Y3SiN4Br (P-43m)

This crystal was modelled from Y3SiN4F (P-43m; itself a randomly generated crystal) by replacing F by Br.

Structure relaxed by PBE in the program GPAW. Also run on that structure: the hybrid PBE0 (VASP) and r2SCAN (Quantum ESPRESSO). Relaxed separately: the machine-learned potential PET-MAD-S 1.6.

Computing times, on virtual CPUs of a shared server
Method | k-points | One run
PBE (GPAW) | 5×5×5 | 2.1 min on 2 CPUs
r2SCAN (Quantum ESPRESSO) | 5×5×5 | not given
PBE0 (VASP) | 3×3×3 | not given
PET-MAD-S 1.6 | n/a | under 1 s on 1 CPU
One run is the wall time to compute the 9-atom cell from scratch, at fixed geometry with those k-points, plus any analysis of its bands, orbitals and charges, which differs between methods.

The PBE0 k-mesh misses a band edge, which was reached by a step of 0.09 eV along the PBE bands. The formation energy's elemental references include the Br2 molecule.

Cubic, P-43m (No. 215), with a = 5.244 Å
N 4e (0.298, 0.298, 0.298)
Br 1a (0, 0, 0)
Si 1b (1/2, 1/2, 1/2)
Y 3d (0, 0, 1/2)

Y has 2 Br at 2.62 and 4 N at 2.45 Å; Si has 4 N at 1.83 Å.

At 0 K, PBE finds no imaginary vibration at the zone centre.

Property | Method and value
Band gap (eV) | PBE gives 1.96, PBE0 gives 3.74, r2SCAN gives 2.31
Formation energy (eV/atom) | PBE gives −0.981, PET-MAD-S 1.6 gives −1.203
Volume per atom (Å³) | PBE gives 16.02, PET-MAD-S 1.6 gives 16.05
Bulk modulus (GPa) | PBE gives 128, PET-MAD-S 1.6 gives 135
Harmonic-mean electron mass (m_e) | PBE gives 1.738
Harmonic-mean hole mass (m_e) | PBE gives 1.31
Shear modulus (GPa) | PBE gives 66, PET-MAD-S 1.6 gives 66
Debye temperature from elasticity (K) | PBE gives 479, PET-MAD-S 1.6 gives 479
Highest TO phonon at Γ (cm⁻¹) | PBE gives 686, PET-MAD-S 1.6 gives 689

In PBE the gap is indirect; the valence edge is mainly N p; the conduction edge is mainly Y d. In VASP, PBE gives a harmonic-mean electron mass of 1.946 m_e.